Relaxed point defects in AgBi5La6 (C2/m)

Each is one defect in a periodic cell, named by the atoms that it adds and removes. Nearby atoms may have rearranged, and its site needn't be the most stable one. Unless it was free, the lattice is the bulk crystal's, which may come from another functional.

One La vacancy (Ag4Bi20La23), relaxed in r2SCAN:
47
Lattice="-9.4653 -6.9989 -7.6717 2.7339 0 15.3412 -9.4653 6.9989 -7.6717" pbc="T T T"
Bi -16.22 -0.014 -11.501
La -14.922 2.398 -9.655
La -14.911 -2.389 -9.615
Bi -9.483 -2.349 -7.682
Ag -13.518 0.001 -7.655
Bi -9.456 2.336 -7.656
La -12.087 -2.423 -5.722
La -8.152 -0.065 -5.733
La -16.272 -0.001 -5.714
La -12.127 2.384 -5.741
La -8.058 4.635 -5.713
Bi -10.795 -0.007 -3.856
Bi -10.814 -4.716 -3.837
Bi -6.766 -2.318 -3.832
Bi -6.763 2.303 -3.846
Bi -10.81 4.683 -3.842
La -9.476 -2.427 -1.998
La -5.346 -0.008 -1.962
La -13.411 0.023 -1.947
La -9.493 2.385 -1.94
Bi -8.099 -4.669 -0.007
Bi -12.134 -2.319 -0.004
Bi -4.05 -2.336 0.006
Ag -8.096 -0.001 0.006
Bi -12.154 2.322 -0.006
Bi -4.045 2.329 -0.001
Bi -8.11 4.67 0.008
La -6.713 -2.381 1.935
La -6.712 2.394 1.948
La -10.898 0.031 1.959
La -2.757 0.011 1.983
Bi -5.387 -4.679 3.837
Bi -9.446 -2.305 3.819
Bi -5.399 -0.006 3.841
Bi -9.437 2.33 3.833
Bi -5.382 4.697 3.835
La -8.113 -4.58 5.734
La -8.028 0.006 5.724
La 0.09 0.009 5.677
La -4.071 2.393 5.729
La -4.084 -2.406 5.774
La -8.097 4.651 5.759
Ag -6.754 6.973 7.636
Ag -2.675 0.011 7.658
La -1.353 -2.4 9.606
La -1.292 2.388 9.611
Bi 0.032 0.005 11.504

One Ag vacancy (Ag3Bi20La24, net moment 0.9 μB), relaxed in r2SCAN:
47
Lattice="-9.4653 -6.9989 -7.6717 2.7339 0 15.3412 -9.4653 6.9989 -7.6717" pbc="T T T"
Bi -16.231 0 -11.524
La -14.898 -2.366 -9.602
La -14.898 2.366 -9.602
Bi -9.465 -2.339 -7.672
Ag -13.517 0 -7.66
Bi -9.465 2.339 -7.672
La -8.069 -4.597 -5.719
La -12.132 -2.373 -5.74
La -16.252 0 -5.723
La -8.143 0 -5.727
La -12.132 2.373 -5.74
La -8.069 4.597 -5.719
Bi -10.804 -4.675 -3.847
Bi -6.751 -2.324 -3.83
Bi -10.788 0 -3.845
Bi -6.751 2.324 -3.83
Bi -10.804 4.675 -3.847
La -13.414 0 -1.981
La -9.475 -2.377 -1.932
La -5.357 0 -1.941
La -9.475 2.377 -1.932
Bi -8.098 -4.669 -0.001
Bi -12.159 -2.328 -0.005
Bi -4.037 -2.328 0.002
Ag -8.098 0 -0.001
Bi -12.159 2.328 -0.005
Bi -4.037 2.328 0.002
Bi -8.098 4.669 -0.001
La -6.721 -2.377 1.93
La -10.84 0 1.939
La -6.721 2.377 1.93
La -2.783 0 1.979
Bi -5.393 -4.675 3.845
Bi -9.446 -2.324 3.828
Bi -5.409 0 3.843
Bi -9.446 2.324 3.828
Bi -5.393 4.675 3.845
La -8.127 -4.597 5.717
La -4.065 -2.373 5.738
La -8.054 0 5.724
La 0.055 0 5.72
La -4.065 2.373 5.738
La -8.127 4.597 5.717
Ag -2.68 0 7.658
La -1.299 -2.366 9.6
La -1.299 2.366 9.6
Bi 0.035 0 11.522

One Bi vacancy (Ag4Bi19La24, net moment 1.6 μB), relaxed in r2SCAN:
47
Lattice="-9.4653 -6.9989 -7.6717 2.7339 0 15.3412 -9.4653 6.9989 -7.6717" pbc="T T T"
Bi -16.25 0.01 -11.523
La -14.887 -2.352 -9.604
La -14.893 2.361 -9.591
Ag -9.465 -6.93 -7.672
Ag -13.449 -0.041 -7.687
Bi -9.465 2.283 -7.672
La -12.145 2.341 -5.755
La -8.117 4.628 -5.759
La -8.088 -4.654 -5.734
La -12.166 -2.355 -5.738
La -16.228 0.007 -5.74
La -8.129 0.02 -5.695
Bi -10.801 -4.651 -3.857
Bi -6.77 -2.332 -3.837
Bi -10.808 -0.014 -3.842
Bi -6.768 2.328 -3.84
Bi -10.833 4.662 -3.83
La -5.345 0.003 -1.951
La -9.489 -2.372 -1.932
La -13.479 0.007 -1.933
La -9.488 2.375 -1.928
Bi -8.098 -4.662 -0.001
Bi -12.155 -2.334 0.004
Bi -4.042 -2.334 -0.007
Ag -8.098 0.01 -0.001
Bi -12.168 2.347 0.006
Bi -4.028 2.347 -0.008
Bi -8.098 4.67 -0.001
La -6.708 -2.372 1.93
La -10.852 0.003 1.949
La -2.717 0.007 1.93
La -6.709 2.375 1.926
Bi -9.426 -2.332 3.835
Bi -5.388 -0.014 3.84
Bi -9.428 2.328 3.838
Bi -5.364 4.662 3.828
Bi -5.396 -4.651 3.855
La -8.109 -4.654 5.732
La -4.03 -2.355 5.736
La -8.067 0.02 5.692
La 0.031 0.007 5.738
La -4.052 2.341 5.752
La -8.08 4.628 5.757
Ag -2.748 -0.041 7.685
La -1.31 -2.352 9.602
La -1.303 2.361 9.589
Bi 0.054 0.01 11.52
